Relaxed structures: Fm-3m SrO(100) on Pm-3m CsPbF3(100)

9 cells of SrO(100) on 5 of CsPbF3(100), with [01-1] along [012]; the film is strained by −1.7% and −1.7% in the plane and +1.1% along its normal. The learned potential PET-MAD placed the film on the substrate, for up to three pairs of terminations. DFT then relaxed up to 6 Å on each side of the interface, with the rest of the substrate held and the rest of the film rigid, and the same atoms of each slab alone.

The interface (20 Cs, 60 F, 63 O, 20 Pb and 63 Sr atoms), relaxed in r2SCAN+rVV10:
226
Lattice="4.8015 9.603 0 -9.603 4.8015 0 0 0 50.4" pbc="T T F"
F -2.426 2.401 7.61
F -7.227 7.202 7.61
F -2.426 7.202 7.61
F 2.376 7.202 7.61
F -2.426 12.004 7.61
Cs -9.581 4.804 7.774
Cs -4.78 4.804 7.774
Cs 0.022 4.804 7.774
Cs -4.78 9.606 7.774
Cs 0.022 9.606 7.774
F 0.057 2.371 9.796
F -7.257 4.824 9.801
F -2.455 4.824 9.801
F 2.346 4.824 9.801
F -4.745 7.172 9.796
F 0.057 7.172 9.796
F -2.455 9.626 9.801
F 2.346 9.626 9.801
F -4.745 11.974 9.796
F 0.057 11.974 9.796
Pb -2.368 2.416 9.909
Pb -7.169 7.218 9.909
Pb -2.368 7.218 9.909
Pb 2.434 7.218 9.909
Pb -2.368 12.019 9.909
Cs 0 0 12.45
F -2.401 2.401 12.45
Cs -4.801 4.801 12.45
Cs 0 4.801 12.45
F -7.202 7.202 12.45
F -2.401 7.202 12.45
F 2.401 7.202 12.45
Cs -4.801 9.603 12.45
Cs 0 9.603 12.45
F -2.401 12.004 12.45
F -4.801 2.401 14.851
Pb -2.401 2.401 14.851
F 0 2.401 14.851
F -7.202 4.801 14.851
F -2.401 4.801 14.851
F 2.401 4.801 14.851
Pb -7.202 7.202 14.851
F -4.801 7.202 14.851
Pb -2.401 7.202 14.851
F 0 7.202 14.851
Pb 2.401 7.202 14.851
F -2.401 9.603 14.851
F 2.401 9.603 14.851
F -4.801 12.004 14.851
Pb -2.401 12.004 14.851
Cs 0 0 17.252
F -2.401 2.401 17.252
Cs -4.801 4.801 17.252
Cs 0 4.801 17.252
F -7.202 7.202 17.252
F -2.401 7.202 17.252
F 2.401 7.202 17.252
Cs -4.801 9.603 17.252
Cs 0 9.603 17.252
F -2.401 12.004 17.252
F -4.801 2.401 19.652
Pb -2.401 2.401 19.652
F 0 2.401 19.652
F -7.202 4.801 19.652
F -2.401 4.801 19.652
F 2.401 4.801 19.652
Pb -7.202 7.202 19.652
F -4.801 7.202 19.652
Pb -2.401 7.202 19.652
F 0 7.202 19.652
Pb 2.401 7.202 19.652
F -2.401 9.603 19.652
F 2.401 9.603 19.652
F -4.801 12.004 19.652
Pb -2.401 12.004 19.652
Cs -4.945 9.582 21.877
Cs 0.133 9.622 21.882
F -2.279 2.14 22.038
F -7.372 7.437 22.028
Cs -4.806 4.819 22.144
Cs -9.476 4.944 22.134
F 2.38 7.073 22.087
Cs -0.15 4.648 22.153
F -2.789 6.99 22.161
F -1.992 12.25 22.156
F -2.415 9.627 23.392
F -4.723 11.961 23.736
F 0.014 7.262 23.764
Pb 2.352 7.175 24.288
Pb -2.471 7.4 24.291
Pb -2.361 11.822 24.271
F 2.792 9.531 24.369
F 1.845 4.845 24.503
F -2.905 5.008 24.545
F -4.752 8.12 24.543
F -0.017 11.029 24.549
Pb -2.458 2.138 24.609
F -6.721 4.684 24.569
Pb -7.176 7.408 24.605
F 0.004 2.312 24.655
O -2.422 1.636 26.905
O -7.204 7.84 26.912
Sr -4.756 8.745 27.044
Sr -0.07 10.349 27.021
Sr -3.225 4.141 27.104
Sr -6.405 5.359 27.104
Sr -0.013 2.338 27.19
Sr 1.552 5.518 27.152
Sr 3.225 8.762 27.156
O -5.631 3.082 27.343
O 0.842 7.926 27.256
O -2.411 9.54 27.26
O -5.663 11.156 27.276
O -8.823 4.735 27.385
O -0.809 4.739 27.385
O -3.994 6.412 27.351
Sr -1.545 7.139 27.385
Sr -3.28 11.944 27.384
O 1.597 5.5 29.748
O 3.177 8.787 29.74
Sr -2.438 1.568 29.761
O -0.013 2.341 29.767
Sr -5.59 3.132 29.794
O -3.211 3.941 29.765
Sr -0.812 4.726 29.826
Sr -8.816 4.758 29.826
O -6.418 5.546 29.772
Sr -4.039 6.355 29.798
O -1.595 7.159 29.82
Sr -7.194 7.919 29.767
Sr 0.82 7.96 29.781
O -4.839 8.754 29.766
Sr -2.412 9.544 29.803
O 0.013 10.335 29.764
Sr -5.648 11.129 29.785
O -3.23 11.928 29.82
O -2.414 1.542 32.385
Sr -0.013 2.342 32.385
O -5.615 3.142 32.385
Sr -3.214 3.942 32.385
O -8.816 4.743 32.385
O -0.813 4.743 32.385
Sr -6.415 5.543 32.385
Sr 1.587 5.543 32.385
O -4.014 6.343 32.385
Sr -1.613 7.143 32.385
O -7.215 7.944 32.385
O 0.787 7.944 32.385
Sr -4.814 8.744 32.385
Sr 3.188 8.744 32.385
O -2.414 9.544 32.385
Sr -0.013 10.344 32.385
O -5.615 11.145 32.385
Sr -3.214 11.945 32.385
Sr -2.414 1.542 34.988
O -0.013 2.342 34.988
Sr -5.615 3.142 34.988
O -3.214 3.942 34.988
Sr -8.816 4.743 34.988
Sr -0.813 4.743 34.988
O -6.415 5.543 34.988
O 1.587 5.543 34.988
Sr -4.014 6.343 34.988
O -1.613 7.143 34.988
Sr -7.215 7.944 34.988
Sr 0.787 7.944 34.988
O -4.814 8.744 34.988
O 3.188 8.744 34.988
Sr -2.414 9.544 34.988
O -0.013 10.344 34.988
Sr -5.615 11.145 34.988
O -3.214 11.945 34.988
O -2.414 1.542 37.592
Sr -0.013 2.342 37.592
O -5.615 3.142 37.592
Sr -3.214 3.942 37.592
O -8.816 4.743 37.592
O -0.813 4.743 37.592
Sr -6.415 5.543 37.592
Sr 1.587 5.543 37.592
O -4.014 6.343 37.592
Sr -1.613 7.143 37.592
O -7.215 7.944 37.592
O 0.787 7.944 37.592
Sr -4.814 8.744 37.592
Sr 3.188 8.744 37.592
O -2.414 9.544 37.592
Sr -0.013 10.344 37.592
O -5.615 11.145 37.592
Sr -3.214 11.945 37.592
Sr -2.413 1.544 40.195
O -0.013 2.342 40.19
Sr -5.614 3.144 40.195
O -3.214 3.943 40.19
Sr -8.815 4.744 40.195
Sr -0.813 4.745 40.195
O -6.415 5.543 40.19
O 1.587 5.543 40.19
Sr -4.014 6.345 40.195
O -1.613 7.144 40.19
Sr -7.215 7.946 40.195
Sr 0.788 7.946 40.195
O -4.814 8.744 40.19
O 3.188 8.744 40.19
Sr -2.413 9.546 40.195
O -0.013 10.345 40.19
Sr -5.614 11.146 40.195
O -3.214 11.945 40.19
O -2.413 1.536 42.695
O -5.613 3.137 42.695
O -8.814 4.737 42.695
O -0.812 4.737 42.695
O -4.013 6.338 42.695
O -7.214 7.939 42.695
O 0.789 7.939 42.695
O -2.412 9.539 42.695
O -5.614 11.139 42.695
Sr -0.013 2.342 42.776
Sr -3.214 3.942 42.776
Sr -6.415 5.543 42.776
Sr 1.588 5.543 42.776
Sr -1.613 7.143 42.776
Sr -4.814 8.744 42.776
Sr 3.188 8.744 42.776
Sr -0.013 10.344 42.776
Sr -3.214 11.945 42.776

The strained slab of Fm-3m SrO(100) alone (63 O and 63 Sr atoms), relaxed in r2SCAN+rVV10:
126
Lattice="4.8015 9.603 0 -9.603 4.8015 0 0 0 28.8" pbc="T T F"
Sr -0.962 0.874 6.633
Sr -4.163 2.474 6.633
Sr -7.364 4.075 6.633
Sr 0.638 4.075 6.633
Sr -2.563 5.675 6.633
Sr -5.764 7.276 6.633
Sr 2.239 7.276 6.633
Sr -0.962 8.876 6.633
Sr -4.163 10.477 6.633
O -1.762 3.273 6.696
O -4.963 4.874 6.696
O -8.164 6.474 6.696
O -0.162 6.474 6.696
O -3.363 8.075 6.696
O -6.564 9.675 6.696
O 1.439 9.675 6.696
O -1.762 11.276 6.696
O -4.963 12.876 6.696
O -0.962 0.874 9.178
O -4.163 2.474 9.178
Sr -1.763 3.275 9.205
O -7.364 4.075 9.178
O 0.638 4.075 9.178
Sr -4.964 4.875 9.205
O -2.563 5.675 9.178
Sr -8.165 6.476 9.205
Sr -0.162 6.476 9.205
O -5.764 7.276 9.178
O 2.239 7.276 9.178
Sr -3.363 8.076 9.205
O -0.962 8.876 9.178
Sr -6.564 9.677 9.205
Sr 1.438 9.677 9.205
O -4.163 10.477 9.178
Sr -1.763 11.277 9.205
Sr -4.964 12.878 9.205
Sr -0.962 0.874 11.796
Sr -4.163 2.475 11.796
O -1.762 3.275 11.796
Sr -7.364 4.075 11.796
Sr 0.638 4.075 11.796
O -4.963 4.876 11.796
Sr -2.563 5.676 11.796
O -8.164 6.476 11.796
O -0.162 6.476 11.796
Sr -5.764 7.276 11.796
Sr 2.239 7.276 11.796
O -3.363 8.077 11.796
Sr -0.962 8.877 11.796
O -6.564 9.677 11.796
O 1.438 9.677 11.796
Sr -4.163 10.477 11.796
O -1.762 11.278 11.796
O -4.963 12.878 11.796
O -0.962 0.874 14.4
O -4.163 2.475 14.4
Sr -1.762 3.275 14.4
O -7.364 4.075 14.4
O 0.638 4.075 14.4
Sr -4.963 4.876 14.4
O -2.563 5.676 14.4
Sr -8.164 6.476 14.4
Sr -0.162 6.476 14.4
O -5.764 7.276 14.4
O 2.239 7.276 14.4
Sr -3.363 8.077 14.4
O -0.962 8.877 14.4
Sr -6.564 9.677 14.4
Sr 1.438 9.677 14.4
O -4.163 10.477 14.4
Sr -1.762 11.278 14.4
Sr -4.963 12.878 14.4
Sr -0.962 0.874 17.004
Sr -4.163 2.475 17.004
O -1.762 3.275 17.004
Sr -7.364 4.075 17.004
Sr 0.638 4.075 17.004
O -4.963 4.876 17.004
Sr -2.563 5.676 17.004
O -8.164 6.476 17.004
O -0.162 6.476 17.004
Sr -5.764 7.276 17.004
Sr 2.239 7.276 17.004
O -3.363 8.077 17.004
Sr -0.962 8.877 17.004
O -6.564 9.677 17.004
O 1.438 9.677 17.004
Sr -4.163 10.477 17.004
O -1.762 11.278 17.004
O -4.963 12.878 17.004
O -0.962 0.875 19.602
O -4.163 2.475 19.602
Sr -1.762 3.277 19.607
O -7.364 4.076 19.602
O 0.638 4.076 19.602
Sr -4.963 4.878 19.607
O -2.563 5.676 19.602
Sr -8.164 6.478 19.607
Sr -0.162 6.478 19.607
O -5.764 7.277 19.602
O 2.239 7.277 19.602
Sr -3.363 8.079 19.607
O -0.962 8.877 19.602
Sr -6.564 9.679 19.607
Sr 1.439 9.679 19.607
O -4.163 10.478 19.602
Sr -1.762 11.28 19.607
Sr -4.963 12.88 19.607
O -1.761 3.27 22.107
O -4.962 4.871 22.107
O -8.163 6.471 22.107
O -0.161 6.471 22.107
O -3.362 8.072 22.107
O -6.563 9.672 22.107
O 1.44 9.672 22.107
O -1.761 11.273 22.107
O -4.962 12.873 22.107
Sr -0.962 0.874 22.188
Sr -4.163 2.475 22.188
Sr -7.364 4.075 22.188
Sr 0.638 4.075 22.188
Sr -2.563 5.676 22.188
Sr -5.764 7.276 22.188
Sr 2.239 7.276 22.188
Sr -0.962 8.877 22.188
Sr -4.163 10.477 22.188

The interface (20 Cs, 60 F, 63 O, 20 Pb and 63 Sr atoms), relaxed in r2SCAN+rVV10:
226
Lattice="4.8015 9.603 0 -9.603 4.8015 0 0 0 48" pbc="T T F"
Pb -2.411 2.399 6.531
Pb -7.212 7.2 6.531
Pb -2.411 7.2 6.531
Pb 2.391 7.2 6.531
Pb -2.411 12.002 6.531
F -0.001 2.4 6.941
F -7.214 4.804 6.94
F -2.412 4.804 6.94
F 2.389 4.804 6.94
F -4.802 7.201 6.941
F -0.001 7.201 6.941
F -2.412 9.605 6.94
F 2.389 9.605 6.94
F -4.802 12.003 6.941
F -0.001 12.003 6.941
F -2.404 2.399 8.739
F -7.206 7.201 8.739
F -2.404 7.201 8.739
F 2.397 7.201 8.739
F -2.404 12.002 8.739
Cs -4.807 4.801 8.879
Cs -0.005 4.801 8.879
Cs -4.807 9.602 8.879
Cs -0.005 9.602 8.879
Cs 4.796 9.602 8.879
F -4.801 2.401 11.229
Pb -2.401 2.401 11.229
F 0 2.401 11.229
F -7.202 4.801 11.229
F -2.401 4.801 11.229
F 2.401 4.801 11.229
Pb -7.202 7.202 11.229
F -4.801 7.202 11.229
Pb -2.401 7.202 11.229
F 0 7.202 11.229
Pb 2.401 7.202 11.229
F -2.401 9.603 11.229
F 2.401 9.603 11.229
F -4.801 12.004 11.229
Pb -2.401 12.004 11.229
Cs 0 0 13.63
F -2.401 2.401 13.63
Cs -4.801 4.801 13.63
Cs 0 4.801 13.63
F -7.202 7.202 13.63
F -2.401 7.202 13.63
F 2.401 7.202 13.63
Cs -4.801 9.603 13.63
Cs 0 9.603 13.63
F -2.401 12.004 13.63
F -4.801 2.401 16.03
Pb -2.401 2.401 16.03
F 0 2.401 16.03
F -7.202 4.801 16.03
F -2.401 4.801 16.03
F 2.401 4.801 16.03
Pb -7.202 7.202 16.03
F -4.801 7.202 16.03
Pb -2.401 7.202 16.03
F 0 7.202 16.03
Pb 2.401 7.202 16.03
F -2.401 9.603 16.03
F 2.401 9.603 16.03
F -4.801 12.004 16.03
Pb -2.401 12.004 16.03
Cs 0 0 18.431
F -2.401 2.401 18.431
Cs -4.801 4.801 18.431
Cs 0 4.801 18.431
F -7.202 7.202 18.431
F -2.401 7.202 18.431
F 2.401 7.202 18.431
Cs -4.801 9.603 18.431
Cs 0 9.603 18.431
F -2.401 12.004 18.431
F -4.748 2.415 20.311
F -7.239 4.748 20.332
F -2.426 4.808 20.391
F -4.803 7.254 20.424
F 0.028 7.144 20.592
F -7.157 9.541 20.615
F 2.286 9.596 20.608
F -4.722 12.11 20.621
Pb 2.419 7.19 20.723
F -2.501 9.594 20.747
Pb -2.472 2.451 20.809
F 0.013 2.481 20.76
Pb -7.175 7.143 20.803
Pb -2.446 7.16 20.794
Pb -2.34 12.064 20.816
Cs -4.858 4.848 22.704
Cs 0.097 4.997 22.777
Cs 0.134 9.449 22.788
Cs 4.594 9.481 22.794
Cs -4.937 9.707 22.754
F -3.472 2.316 23.13
F -2.593 13.036 23.139
F -2.346 6.298 23.155
F 2.268 7.278 23.162
F -6.337 7.368 23.163
Sr -4.079 2.453 25.671
Sr -7.33 4.007 25.677
O -4.926 4.86 25.748
Sr -2.518 5.717 25.676
Sr -5.79 7.266 25.682
Sr 2.272 7.258 25.694
O -0.112 6.427 25.844
O 1.43 9.646 25.829
O -6.5 9.675 25.849
O -4.943 12.905 25.828
O -1.675 3.301 25.909
O -8.195 6.42 25.907
O -3.377 8.125 25.898
O -1.695 11.207 25.914
Sr -0.965 0.897 25.979
Sr 0.698 4.025 25.991
Sr -0.973 8.835 25.979
Sr -4.105 10.499 25.985
Sr -4.932 4.862 28.315
O -0.95 0.867 28.411
O -4.117 2.463 28.374
Sr -1.768 3.297 28.417
O -7.332 4.047 28.376
O 0.681 4.056 28.417
O -2.535 5.681 28.375
Sr -8.104 6.426 28.418
Sr -0.128 6.456 28.406
O -5.751 7.26 28.377
O 2.27 7.265 28.39
Sr -3.37 8.032 28.414
O -0.941 8.848 28.411
Sr -6.527 9.668 28.409
Sr 1.457 9.659 28.402
O -4.13 10.481 28.414
Sr -1.698 11.297 28.417
Sr -4.938 12.876 28.404
Sr -0.934 0.862 30.995
Sr -4.135 2.462 30.995
O -1.734 3.262 30.995
Sr -7.336 4.063 30.995
Sr 0.667 4.063 30.995
O -4.935 4.863 30.995
Sr -2.534 5.663 30.995
O -8.136 6.463 30.995
O -0.134 6.463 30.995
Sr -5.735 7.264 30.995
Sr 2.267 7.264 30.995
O -3.335 8.064 30.995
Sr -0.934 8.864 30.995
O -6.536 9.664 30.995
O 1.467 9.664 30.995
Sr -4.135 10.465 30.995
O -1.734 11.265 30.995
O -4.935 12.865 30.995
O -0.934 0.862 33.599
O -4.135 2.462 33.599
Sr -1.734 3.262 33.599
O -7.336 4.063 33.599
O 0.667 4.063 33.599
Sr -4.935 4.863 33.599
O -2.534 5.663 33.599
Sr -8.136 6.463 33.599
Sr -0.134 6.463 33.599
O -5.735 7.264 33.599
O 2.267 7.264 33.599
Sr -3.335 8.064 33.599
O -0.934 8.864 33.599
Sr -6.536 9.664 33.599
Sr 1.467 9.664 33.599
O -4.135 10.465 33.599
Sr -1.734 11.265 33.599
Sr -4.935 12.865 33.599
Sr -0.934 0.862 36.203
Sr -4.135 2.462 36.203
O -1.734 3.262 36.203
Sr -7.336 4.063 36.203
Sr 0.667 4.063 36.203
O -4.935 4.863 36.203
Sr -2.534 5.663 36.203
O -8.136 6.463 36.203
O -0.134 6.463 36.203
Sr -5.735 7.264 36.203
Sr 2.267 7.264 36.203
O -3.335 8.064 36.203
Sr -0.934 8.864 36.203
O -6.536 9.664 36.203
O 1.467 9.664 36.203
Sr -4.135 10.465 36.203
O -1.734 11.265 36.203
O -4.935 12.865 36.203
O -0.934 0.862 38.801
O -4.135 2.462 38.801
Sr -1.734 3.264 38.806
O -7.336 4.063 38.801
O 0.666 4.063 38.801
Sr -4.935 4.865 38.806
O -2.535 5.663 38.801
Sr -8.136 6.465 38.806
Sr -0.133 6.465 38.806
O -5.735 7.264 38.801
O 2.267 7.264 38.801
Sr -3.334 8.066 38.806
O -0.934 8.864 38.801
Sr -6.535 9.666 38.806
Sr 1.467 9.666 38.806
O -4.135 10.465 38.801
Sr -1.734 11.267 38.806
Sr -4.935 12.867 38.806
O -1.733 3.257 41.306
O -4.934 4.858 41.306
O -8.135 6.458 41.306
O -0.133 6.458 41.306
O -3.334 8.059 41.306
O -6.534 9.659 41.306
O 1.468 9.659 41.306
O -1.733 11.26 41.306
O -4.934 12.86 41.306
Sr -0.934 0.862 41.386
Sr -4.135 2.462 41.386
Sr -7.336 4.062 41.386
Sr 0.667 4.062 41.386
Sr -2.534 5.663 41.386
Sr -5.735 7.263 41.386
Sr 2.267 7.264 41.386
Sr -0.934 8.864 41.386
Sr -4.135 10.464 41.386
